Relaxed surfaces of ScZn (Pm-3m)

Miller indices refer to the conventional cell with roughly a = 3.3 Å. A slab's termination, or an adsorbate's site, needn't be the most stable one. Unless it was free, the lattice is the bulk crystal's, which may come from another functional.

A (110) slab (7 Sc and 7 Zn atoms), relaxed in PBEsol:
14
Lattice="3.3012 0 0 0 4.6686 0 0 0 28.9058" pbc="T T F"
Sc 0 2.334 7.446
Zn 1.651 0 7.546
Zn 1.651 2.334 9.743
Sc 0 0 9.809
Zn 1.651 0 12.132
Sc 0 2.334 12.105
Sc 0 0 14.453
Zn 1.651 2.334 14.453
Zn 1.651 0 16.774
Sc 0 2.334 16.801
Sc 0 0 19.097
Zn 1.651 2.334 19.163
Zn 1.651 0 21.36
Sc 0 2.334 21.46

A (211) slab (12 Sc and 12 Zn atoms), relaxed in PBEsol:
24
Lattice="4.6686 0 0 0 5.7178 0 0 0 29.7248" pbc="T T F"
Sc 0 1.94 7.57
Zn 0 4.746 7.698
Zn 2.334 3.055 8.609
Sc 2.334 0.112 8.774
Zn 0 0.866 10.209
Sc 0 3.74 10.197
Zn 2.334 4.849 11.437
Sc 2.334 1.95 11.457
Zn 0 2.798 12.896
Sc 0 5.692 12.874
Zn 2.334 1.012 14.142
Sc 2.334 3.841 14.146
Sc 0 1.877 15.579
Zn 0 4.706 15.583
Zn 2.334 2.92 16.829
Sc 2.334 0.026 16.851
Zn 0 0.868 18.288
Sc 0 3.768 18.267
Sc 2.334 1.978 19.528
Zn 2.334 4.852 19.516
Sc 0 5.606 20.951
Zn 0 2.663 21.115
Zn 2.334 0.971 22.026
Sc 2.334 3.777 22.155

A (100) slab (5 Sc and 5 Zn atoms), relaxed in PBEsol with the first 4 atoms held:
10
Lattice="3.3012 0 0 0 3.3012 0 0 0 29.7554" pbc="T T F"
Zn 1.651 1.651 12.402
Sc 0 0 14.052
Zn 1.651 1.651 15.703
Sc 0 0 17.354
Sc 0 0 7.551
Zn 1.651 1.651 9.075
Sc 0 0 10.755
Zn 1.651 1.651 18.998
Sc 0 0 20.699
Zn 1.651 1.651 22.308

A (320) slab (30 Sc and 30 Zn atoms), relaxed in PBEsol:
60
Lattice="3.3012 0 0 0 23.8053 0 0 0 28.6338" pbc="T T F"
Sc 0 0.236 7.658
Zn 1.651 13.956 8.051
Zn 1.651 2.401 8.157
Sc 0 4.663 8.344
Sc 0 16.371 8.434
Zn 1.651 6.908 8.929
Zn 1.651 18.673 8.893
Sc 0 9.199 9.214
Sc 0 21.039 9.225
Zn 1.651 11.567 9.62
Zn 1.651 23.269 9.765
Sc 0 13.763 10.236
Sc 0 1.799 10.365
Zn 1.651 4.117 10.583
Zn 1.651 16.074 10.681
Sc 0 6.385 11.138
Sc 0 18.332 11.118
Zn 1.651 8.667 11.464
Zn 1.651 20.635 11.499
Sc 0 10.985 11.933
Sc 0 22.89 12.081
Zn 1.651 13.232 12.549
Zn 1.651 1.384 12.624
Sc 0 3.701 12.929
Sc 0 15.558 12.966
Zn 1.651 6.008 13.43
Zn 1.651 17.841 13.387
Sc 0 8.299 13.76
Sc 0 20.138 13.821
Zn 1.651 10.589 14.237
Zn 1.651 22.372 14.397
Sc 0 12.823 14.813
Sc 0 0.857 14.874
Zn 1.651 3.147 15.204
Zn 1.651 15.12 15.246
Sc 0 5.455 15.705
Sc 0 17.403 15.668
Zn 1.651 7.771 16.009
Zn 1.651 19.729 16.085
Sc 0 10.071 16.552
Sc 0 21.976 16.701
Zn 1.651 12.326 17.135
Zn 1.651 0.488 17.169
Sc 0 2.771 17.496
Sc 0 14.63 17.516
Zn 1.651 16.887 17.953
Zn 1.651 5.039 18.051
Sc 0 7.357 18.269
Sc 0 19.198 18.398
Zn 1.651 9.692 18.868
Zn 1.651 21.394 19.014
Sc 0 11.922 19.409
Sc 0 23.762 19.419
Zn 1.651 2.248 19.705
Zn 1.651 14.288 19.741
Sc 0 16.591 20.2
Sc 0 4.493 20.29
Zn 1.651 6.755 20.477
Zn 1.651 19.005 20.582
Sc 0 8.92 20.976

A (320) slab (15 Sc and 15 Zn atoms), relaxed in PBEsol with the first 12 atoms held:
30
Lattice="3.3012 0 0 0 11.9026 0 0 0 28.176" pbc="T T F"
Zn 1.651 8.698 11.57
Sc 0 10.987 12.028
Zn 1.651 1.373 12.486
Sc 0 3.662 12.944
Zn 1.651 5.951 13.401
Sc 0 8.24 13.859
Zn 1.651 10.529 14.317
Sc 0 0.916 14.775
Zn 1.651 3.205 15.232
Sc 0 5.494 15.69
Zn 1.651 7.782 16.148
Sc 0 10.071 16.606
Sc 0 0.169 7.587
Zn 1.651 2.343 8.044
Sc 0 4.608 8.351
Zn 1.651 6.844 8.927
Sc 0 9.166 9.275
Zn 1.651 11.426 9.728
Sc 0 1.839 10.271
Zn 1.651 4.145 10.613
Sc 0 6.407 11.135
Zn 1.651 0.472 17.054
Sc 0 2.738 17.496
Zn 1.651 5 17.958
Sc 0 7.302 18.429
Zn 1.651 9.525 18.937
Sc 0 11.896 19.332
Zn 1.651 2.328 19.729
Sc 0 4.645 20.206
Zn 1.651 7.062 20.603

A (210) slab (22 Sc and 22 Zn atoms), relaxed in PBEsol:
44
Lattice="3.3012 0 0 0 14.7634 0 0 0 31.1397" pbc="T T F"
Sc 0 0.126 7.655
Zn 1.651 9.344 8.274
Zn 1.651 2.239 8.374
Sc 0 4.46 8.913
Sc 0 11.736 8.921
Zn 1.651 6.774 9.57
Zn 1.651 13.915 9.66
Sc 0 8.893 10.407
Sc 0 1.409 10.512
Zn 1.651 3.653 11.098
Zn 1.651 11.129 11.136
Sc 0 5.908 11.787
Sc 0 13.299 11.911
Zn 1.651 8.09 12.626
Zn 1.651 0.734 12.712
Sc 0 2.977 13.338
Sc 0 10.339 13.361
Zn 1.651 5.218 14.012
Zn 1.651 12.537 14.109
Sc 0 7.392 14.82
Sc 0 14.743 14.902
Zn 1.651 2.215 15.57
Zn 1.651 9.596 15.57
Sc 0 4.449 16.238
Sc 0 11.801 16.32
Zn 1.651 6.656 17.031
Zn 1.651 13.975 17.128
Sc 0 1.452 17.802
Sc 0 8.853 17.778
Zn 1.651 3.695 18.428
Zn 1.651 11.103 18.514
Sc 0 5.894 19.229
Sc 0 13.284 19.353
Zn 1.651 0.776 20.042
Zn 1.651 8.063 20.004
Sc 0 3.02 20.628
Sc 0 10.299 20.733
Zn 1.651 5.277 21.479
Zn 1.651 12.418 21.57
Sc 0 7.456 22.218
Sc 0 14.732 22.227
Zn 1.651 2.19 22.766
Zn 1.651 9.849 22.866
Sc 0 4.303 23.485

A (221) slab (28 Sc and 28 Zn atoms), relaxed in PBEsol:
56
Lattice="7.3817 0 0 -2.9527 8.858 0 0 0 30.3056" pbc="T T F"
Zn 0.884 0.348 7.754
Sc 1.385 3.099 8.091
Sc -0.037 7.277 8.157
Zn 3.51 1.231 8.584
Zn 2.292 5.698 8.7
Sc 4.513 3.921 9.032
Sc 2.895 8.442 9.049
Zn 5.005 6.656 9.514
Zn -0.706 2.198 9.624
Sc -0.048 4.948 10.238
Sc 1.459 0.449 10.29
Zn 2.237 3.22 10.711
Zn 0.798 7.634 10.807
Sc 4.425 1.505 11.269
Sc 2.987 5.89 11.34
Zn 3.614 8.607 11.811
Zn 5.147 4.157 11.871
Sc 0.024 2.459 12.404
Sc -1.487 6.898 12.386
Zn 2.272 0.739 13.002
Zn 0.739 5.19 12.957
Sc 2.929 3.444 13.505
Sc 1.483 7.87 13.541
Zn 5.137 1.732 14.005
Zn 3.702 6.137 14.071
Sc 7.375 0.006 14.55
Sc -1.469 4.423 14.583
Zn -0.755 7.144 15.132
Zn 0.755 2.699 15.174
Sc 1.469 5.419 15.723
Sc 2.959 0.978 15.756
Zn 3.679 3.705 16.235
Zn 2.245 8.111 16.301
Sc 5.899 1.972 16.764
Sc 4.453 6.398 16.801
Zn 0.681 0.245 17.304
Zn -0.739 4.652 17.349
Sc 1.487 2.944 17.92
Sc -0.024 7.384 17.902
Zn 2.234 5.685 18.435
Zn 3.767 1.236 18.494
Sc 4.395 3.952 18.966
Sc 2.957 8.337 19.037
Zn 6.584 2.208 19.499
Zn 5.145 6.622 19.595
Sc 1.494 0.535 20.016
Sc 0.048 4.894 20.068
Zn 0.706 7.644 20.682
Zn 2.376 3.186 20.791
Sc 4.486 1.4 21.257
Sc 2.869 5.921 21.274
Zn 5.09 4.144 21.605
Zn 3.871 8.611 21.722
Sc 0.037 2.565 22.148
Sc -1.385 6.743 22.214
Zn 2.069 0.636 22.551

A (310) slab (15 Sc and 15 Zn atoms), relaxed in PBEsol with the first 12 atoms held:
30
Lattice="3.3012 0 0 0 10.4393 0 0 0 30.559" pbc="T T F"
Zn 1.651 0 12.67
Sc 0 5.22 12.67
Sc 0 2.088 13.714
Zn 1.651 7.308 13.714
Zn 1.651 4.176 14.758
Sc 0 9.395 14.758
Zn 1.651 1.044 15.801
Sc 0 6.264 15.801
Sc 0 3.132 16.845
Zn 1.651 8.351 16.845
Sc 0 0 17.889
Zn 1.651 5.22 17.889
Sc 0 0.056 7.605
Zn 1.651 2.029 8.603
Sc 0 7.373 8.587
Sc 0 4.171 9.498
Zn 1.651 9.412 9.572
Zn 1.651 6.228 10.52
Sc 0 1.041 10.647
Zn 1.651 3.167 11.593
Sc 0 8.34 11.632
Zn 1.651 2.119 18.886
Sc 0 7.294 18.971
Sc 0 4.2 20.032
Zn 1.651 9.404 19.958
Sc 0 1.077 20.985
Zn 1.651 6.266 21.077
Sc 0 8.475 22.036
Zn 1.651 3.064 22.069
Zn 1.651 0.258 23.028

A (210) slab (11 Sc and 11 Zn atoms), relaxed in PBEsol with the first 10 atoms held:
22
Lattice="3.3012 0 0 0 7.3817 0 0 0 30.4016" pbc="T T F"
Sc 0 5.905 11.879
Zn 1.651 0.738 12.617
Sc 0 2.953 13.355
Zn 1.651 5.167 14.094
Sc 0 0 14.832
Zn 1.651 2.215 15.57
Sc 0 4.429 16.308
Zn 1.651 6.644 17.046
Sc 0 1.476 17.784
Zn 1.651 3.691 18.523
Sc 0 0.121 7.587
Zn 1.651 2.208 8.32
Sc 0 4.452 8.891
Zn 1.651 6.631 9.652
Sc 0 1.47 10.465
Zn 1.651 3.71 11.095
Sc 0 5.907 19.301
Zn 1.651 0.771 19.974
Sc 0 2.966 20.75
Zn 1.651 5.114 21.555
Sc 0 0.084 22.154
Zn 1.651 2.417 22.879

A (111) slab (16 Sc and 16 Zn atoms), relaxed in PBEsol:
32
Lattice="4.6686 0 0 0 8.0862 0 0 0 30.1476" pbc="T T F"
Zn 0 8.076 7.784
Sc 2.334 6.546 8.386
Sc 0 2.767 8.502
Zn 2.334 1.205 9.092
Zn 0 5.442 9.407
Sc 2.334 3.95 10.308
Sc 0 0.069 10.363
Zn 2.334 6.682 11.178
Zn 0 2.723 11.351
Sc 2.334 1.309 12.184
Sc 0 5.416 12.251
Zn 2.334 4.002 13.124
Zn 0 0.033 13.224
Sc 0 2.711 14.147
Sc 2.334 6.72 14.078
Zn 2.334 1.316 15.03
Zn 0 5.423 15.117
Sc 2.334 4.028 16
Sc 0 0.019 16.069
Zn 2.334 6.705 16.923
Zn 0 2.736 17.023
Sc 2.334 1.322 17.896
Sc 0 5.429 17.964
Zn 2.334 4.015 18.797
Zn 0 0.056 18.97
Sc 0 2.789 19.84
Sc 2.334 6.67 19.784
Zn 2.334 1.296 20.741
Zn 0 5.533 21.055
Sc 2.334 3.972 21.645
Sc 0 0.193 21.762
Zn 2.334 6.749 22.364

A (310) slab (15 Sc and 15 Zn atoms), relaxed in PBEsol:
30
Lattice="3.3012 0 0 0 10.4393 0 0 0 29.515" pbc="T T F"
Zn 1.651 9.087 7.526
Sc 0 4.272 7.625
Sc 0 0.943 8.453
Zn 1.651 6.4 8.477
Zn 1.651 2.993 9.476
Sc 0 8.379 9.581
Zn 1.651 0.077 10.578
Sc 0 5.187 10.572
Sc 0 2.119 11.622
Zn 1.651 7.262 11.663
Zn 1.651 4.197 12.672
Sc 0 9.399 12.668
Zn 1.651 1.042 13.687
Sc 0 6.26 13.731
Sc 0 3.132 14.758
Zn 1.651 8.351 14.758
Sc 0 0.003 15.784
Zn 1.651 5.222 15.828
Zn 1.651 2.067 16.843
Sc 0 7.304 16.847
Sc 0 4.145 17.893
Zn 1.651 9.441 17.852
Sc 0 1.076 18.943
Zn 1.651 6.187 18.937
Sc 0 8.324 19.934
Zn 1.651 3.27 20.039
Zn 1.651 10.302 21.038
Sc 0 5.32 21.062
Sc 0 1.992 21.89
Zn 1.651 7.616 21.989
